Relaxed crystal structures

BaMoO2 (P4/mmm), relaxed in r2SCAN+U:
{"group": "P4/mmm", "cell": {"a": 4.268, "c": 3.666}, "sites": [["Ba", "1d", 0.5, 0.5, 0.5], ["Mo", "1a", 0, 0, 0], ["O", "2f", 0, 0.5, 0]]}

BaGdMo2O6 (P21), relaxed in r2SCAN+U:
{"group": "P2_1", "cell": {"a": 5.63, "b": 5.805, "c": 8.106, "beta": 90.49}, "sites": [["Ba", "2a", 0.2441, 0, 0.0017], ["Gd", "2a", 0.2582, 0.9109, 0.4979], ["Mo", "2a", 0.244, 0.472, 0.2565], ["Mo", "2a", 0.2486, 0.4715, 0.7427], ["O", "2a", 0.0485, 0.7781, 0.758], ["O", "2a", 0.057, 0.7753, 0.2379], ["O", "2a", 0.1536, 0.5073, 0.497], ["O", "2a", 0.2911, 0.4659, 0.0119], ["O", "2a", 0.4533, 0.1796, 0.3202], ["O", "2a", 0.466, 0.1702, 0.688]]}

BaMo2O4 (P21/m), relaxed in r2SCAN+U:
{"group": "P2_1/m", "cell": {"a": 5.561, "b": 6.288, "c": 6.456, "beta": 105.07}, "sites": [["Ba", "2e", 0.7079, 0.25, 0.5058], ["Mo", "2a", 0, 0, 0], ["Mo", "2e", 0.4894, 0.25, -0.0141], ["O", "4f", 0.3877, 0.0052, 0.186], ["O", "2e", 0.8714, 0.25, 0.1671], ["O", "2e", 0.1086, 0.25, 0.8147]]}

Ba2Mo5O10 (P-1), relaxed in r2SCAN+U:
{"group": "P-1", "cell": {"a": 5.369, "b": 8.446, "c": 7.18, "alpha": 119.19, "beta": 76.64, "gamma": 108.05}, "sites": [["Ba", "2i", 0.6047, 0.2435, 0.5039], ["Mo", "1a", 0, 0, 0], ["Mo", "2i", 0.6034, 0.1983, 0.9905], ["Mo", "2i", 0.1952, 0.3919, -0.0082], ["O", "2i", 0.3053, 0.0735, 0.1702], ["O", "2i", 0.9205, 0.2573, 0.1697], ["O", "2i", 0.5193, 0.4643, 0.1695], ["O", "2i", 0.1219, 0.664, 0.1801], ["O", "2i", 0.7144, 0.8844, 0.1938]]}

BaMo2O4 (P2/c), relaxed in r2SCAN+U:
{"group": "P2/c", "cell": {"a": 6.414, "b": 6.26, "c": 5.564, "beta": 103.77}, "sites": [["Ba", "2f", 0.5, 0.7941, 0.25], ["Mo", "2e", 0, 0.1346, 0.25], ["Mo", "2e", 0, 0.6338, 0.25], ["O", "4g", 0.1867, 0.8874, 0.4745], ["O", "4g", 0.1772, 0.3876, 0.4676]]}

BaMo2O4 (P-1), relaxed in r2SCAN+U:
{"group": "P-1", "cell": {"a": 5.545, "b": 6.295, "c": 6.578, "alpha": 105.8, "beta": 80.5, "gamma": 90.56}, "sites": [["Ba", "2i", 0.2019, 0.2569, 0.5091], ["Mo", "2i", 0.2478, 0.1108, 0.989], ["Mo", "2i", 0.2537, 0.6198, 0.006], ["O", "2i", 0.0501, 0.9225, 0.1915], ["O", "2i", 0.0433, 0.4114, 0.1791], ["O", "2i", 0.5394, 0.1838, 0.1725], ["O", "2i", 0.5487, 0.6827, 0.1824]]}

Ba3Mo2O6 (I4/mmm), relaxed in r2SCAN+U:
{"group": "I4/mmm", "cell": {"a": 4.118, "c": 21.188}, "sites": [["Ba", "2b", 0, 0, 0.5], ["Ba", "4e", 0, 0, 0.3159], ["Mo", "4e", 0, 0, 0.0941], ["O", "8g", 0, 0.5, 0.0903], ["O", "4e", 0, 0, 0.1917]]}

BaMo2O4 (C2/m), relaxed in r2SCAN+U:
{"group": "C2/m", "cell": {"a": 13.013, "b": 6.281, "c": 5.542, "beta": 105.8}, "sites": [["Ba", "4i", 0.2575, 0, 0.2127], ["Mo", "2a", 0, 0, 0], ["Mo", "2b", 0, 0.5, 0], ["Mo", "4h", 0, 0.2449, 0.5], ["O", "8j", 0.0931, 0.2476, 0.891], ["O", "4i", 0.0899, 0, 0.3845], ["O", "4i", 0.087, 0.5, 0.3856]]}

Ba4Mo2O7 (C2/m), relaxed in r2SCAN+U:
{"group": "C2/m", "cell": {"a": 14.096, "b": 4.02, "c": 8.221, "beta": 106.99}, "sites": [["Ba", "4i", 0.1475, 0.5, 0.3186], ["Ba", "4i", 0.1465, 0.5, 0.828], ["Mo", "2a", 0, 0, 0], ["Mo", "2c", 0, 0, 0.5], ["O", "2b", 0, 0.5, 0], ["O", "4i", 0.0004, 0, 0.2554], ["O", "4i", 0.1576, 0, 0.0796], ["O", "4i", 0.1518, 0, 0.5758]]}

BaGdMo2O6 (P-1), relaxed in r2SCAN+U:
{"group": "P-1", "cell": {"a": 5.814, "b": 7.971, "c": 5.714, "alpha": 90.93, "beta": 91.04, "gamma": 90.05}, "sites": [["Gd", "2i", 0.0469, 0.2532, -0.0094], ["Ba", "2i", 0.533, 0.2498, 0.5087], ["Mo", "1b", 0, 0, 0.5], ["Mo", "1g", 0, 0.5, 0.5], ["Mo", "1d", 0.5, 0, 0], ["Mo", "1e", 0.5, 0.5, 0], ["O", "2i", 0.4492, 0.257, 0.0596], ["O", "2i", 0.0067, 0.2423, 0.3921], ["O", "2i", 0.2592, 0.0454, 0.7255], ["O", "2i", 0.8019, 0.0521, 0.8016], ["O", "2i", 0.2809, 0.4713, 0.7299], ["O", "2i", 0.8076, 0.4532, 0.8104]]}

Ba6Mo3O11 (Immm), relaxed in r2SCAN+U:
{"group": "Immm", "cell": {"a": 3.995, "b": 4.106, "c": 40.583}, "sites": [["Ba", "4i", 0, 0, 0.4497], ["Ba", "4i", 0, 0, 0.1189], ["Ba", "4i", 0, 0, 0.2159], ["Mo", "2a", 0, 0, 0], ["Mo", "4i", 0, 0, 0.3332], ["O", "2d", 0.5, 0, 0.5], ["O", "4i", 0, 0, 0.0499], ["O", "4i", 0, 0, 0.2815], ["O", "4i", 0, 0, 0.3864], ["O", "4j", 0.5, 0, 0.3336], ["O", "4j", 0.5, 0, 0.1664]]}

BaGdMoO4 (Cmcm), relaxed in r2SCAN+U:
{"group": "Cmcm", "cell": {"a": 4.082, "b": 17.362, "c": 5.862}, "sites": [["Ba", "4c", 0, 0.4273, 0.25], ["Gd", "4c", 0, 0.7247, 0.25], ["Mo", "4c", 0, 0.0871, 0.25], ["O", "4a", 0, 0, 0], ["O", "4c", 0, 0.5897, 0.25], ["O", "8f", 0, 0.1853, 0.0197]]}

BaGdMoO4 (Cmcm), relaxed in r2SCAN:
{"group": "Cmcm", "cell": {"a": 4.04, "b": 17.245, "c": 5.843}, "sites": [["Ba", "4c", 0, 0.4252, 0.25], ["Gd", "4c", 0, 0.7236, 0.25], ["Mo", "4c", 0, 0.0861, 0.25], ["O", "4a", 0, 0, 0], ["O", "4c", 0, 0.5874, 0.25], ["O", "8f", 0, 0.1839, 0.0187]]}
